Relaxed structures from a DFT study of these cases:
- Pt in place of one Co atom in the top plane of the ferromagnetic Co(0001) surface
- Pt in place of one Co atom 1.9 Å below the ferromagnetic Co(0001) surface
- Pt in place of one Co atom 4.0 Å below the ferromagnetic Co(0001) surface

They can include metastable forms, forms that only their symmetry keeps from distorting, and reference structures, such as a clean host or a free molecule. Many lattices were held, and may come from another functional. Learned potentials proposed many of the starting structures, and made any amorphous part.

A slab (53 Co and 1 Pt atoms, net moment 84.1 μB), relaxed in rev-vdW-DF2 with the first 18 atoms held:
54
Lattice="7.4199 0 0 -3.7099 6.4258 0 0 0 23.5" pbc="T T F"
Co 0 1.428 5.5
Co 2.473 1.428 5.5
Co 4.947 1.428 5.5
Co -1.237 3.57 5.5
Co 1.237 3.57 5.5
Co 3.71 3.57 5.5
Co -2.473 5.712 5.5
Co 0 5.712 5.5
Co 2.473 5.712 5.5
Co 1.237 0.714 7.497
Co 3.71 0.714 7.497
Co 6.183 0.714 7.497
Co 0 2.856 7.497
Co 2.473 2.856 7.497
Co 4.947 2.856 7.497
Co -1.237 4.998 7.497
Co 1.237 4.998 7.497
Co 3.71 4.998 7.497
Co 0.002 1.429 9.515
Co 2.474 1.427 9.512
Co 4.945 1.429 9.515
Co -1.236 3.57 9.513
Co 1.237 3.57 9.512
Co 3.711 3.57 9.512
Co -2.473 5.712 9.513
Co 0 5.712 9.513
Co 2.474 5.71 9.515
Co 1.237 0.711 11.494
Co 3.711 0.711 11.494
Co 6.184 0.714 11.482
Co -0.001 2.856 11.494
Co 2.474 2.856 11.484
Co 4.949 2.856 11.494
Co -1.236 4.998 11.489
Co 1.235 4.999 11.494
Co 3.712 4.999 11.494
Co 0.001 1.427 13.504
Co 2.474 1.431 13.512
Co 4.948 1.427 13.503
Co -1.236 3.557 13.514
Co 1.241 3.567 13.512
Co 3.708 3.567 13.512
Co -2.483 5.717 13.514
Co 0.011 5.717 13.514
Co 2.474 5.712 13.504
Co 6.184 0.713 15.449
Co 1.217 0.75 15.467
Co 3.732 0.75 15.467
Co 0.023 2.818 15.467
Co 4.926 2.818 15.467
Co 2.474 2.855 15.453
Co 1.281 4.996 15.467
Co 3.668 4.996 15.467
Pt -1.235 4.997 15.648

A slab (53 Co and 1 Pt atoms, net moment 84.1 μB), relaxed in rev-vdW-DF2 with the first 18 atoms held:
54
Lattice="7.4199 0 0 -3.7099 6.4258 0 0 0 23.5" pbc="T T F"
Co 0 1.428 5.5
Co 2.473 1.428 5.5
Co 4.947 1.428 5.5
Co -1.237 3.57 5.5
Co 1.237 3.57 5.5
Co 3.71 3.57 5.5
Co -2.473 5.712 5.5
Co 0 5.712 5.5
Co 2.473 5.712 5.5
Co 1.237 0.714 7.497
Co 3.71 0.714 7.497
Co 6.183 0.714 7.497
Co 0 2.856 7.497
Co 2.473 2.856 7.497
Co 4.947 2.856 7.497
Co -1.237 4.998 7.497
Co 1.237 4.998 7.497
Co 3.71 4.998 7.497
Co 0 1.428 9.508
Co 2.477 1.43 9.515
Co 4.943 1.43 9.515
Co -1.24 3.572 9.515
Co 1.24 3.572 9.515
Co 3.71 3.57 9.524
Co -2.473 5.707 9.515
Co 0 5.712 9.515
Co 2.473 5.707 9.515
Co 1.26 0.7 11.466
Co 3.71 0.712 11.498
Co 6.16 0.7 11.466
Co 0 2.882 11.466
Co 2.476 2.857 11.505
Co 4.944 2.857 11.505
Co -1.236 4.998 11.498
Co 1.236 4.998 11.498
Co 3.71 4.994 11.505
Pt 0 1.426 13.532
Co 2.516 1.421 13.547
Co 4.904 1.421 13.547
Co -1.253 3.608 13.547
Co 1.253 3.608 13.547
Co 3.71 3.569 13.536
Co -2.447 5.676 13.547
Co 0 5.711 13.543
Co 2.447 5.676 13.547
Co 3.71 0.707 15.512
Co 2.48 2.859 15.496
Co 4.94 2.859 15.496
Co -1.232 5 15.511
Co 1.232 5 15.511
Co 3.71 4.989 15.496
Co 1.278 0.689 15.557
Co 6.142 0.689 15.557
Co 0 2.902 15.556

A slab (53 Co and 1 Pt atoms, net moment 84.1 μB), relaxed in rev-vdW-DF2 with the first 18 atoms held:
54
Lattice="7.4199 0 0 -3.7099 6.4258 0 0 0 23.5" pbc="T T F"
Co 0 1.428 5.5
Co 2.473 1.428 5.5
Co 4.947 1.428 5.5
Co -1.237 3.57 5.5
Co 1.237 3.57 5.5
Co 3.71 3.57 5.5
Co -2.473 5.712 5.5
Co 0 5.712 5.5
Co 2.473 5.712 5.5
Co 1.237 0.714 7.497
Co 3.71 0.714 7.497
Co 6.183 0.714 7.497
Co 0 2.856 7.497
Co 2.473 2.856 7.497
Co 4.947 2.856 7.497
Co -1.237 4.998 7.497
Co 1.237 4.998 7.497
Co 3.71 4.998 7.497
Co -0.001 1.427 9.52
Co 2.473 1.433 9.526
Co 4.948 1.427 9.52
Co -1.237 3.54 9.485
Co 1.241 3.567 9.526
Co 3.705 3.567 9.526
Co -2.499 5.726 9.485
Co 0.026 5.727 9.485
Co 2.473 5.713 9.52
Co 1.211 0.748 11.518
Co 3.736 0.748 11.518
Co 6.183 0.714 11.519
Co 0.017 2.816 11.518
Co 4.93 2.816 11.518
Co 2.473 2.856 11.519
Pt -1.236 4.997 11.539
Co 1.279 5.003 11.518
Co 3.668 5.003 11.518
Co -0.001 1.427 13.57
Co 2.473 1.43 13.559
Co 4.948 1.427 13.57
Co -1.237 3.54 13.606
Co 1.238 3.569 13.559
Co 3.708 3.569 13.559
Co -2.499 5.726 13.606
Co 0.026 5.726 13.606
Co 2.473 5.713 13.57
Co 1.238 0.72 15.52
Co 3.709 0.72 15.52
Co 6.183 0.714 15.518
Co 0.006 2.854 15.52
Co 2.473 2.856 15.497
Co 4.941 2.854 15.521
Co -1.237 4.998 15.531
Co 1.241 4.994 15.52
Co 3.705 4.994 15.52
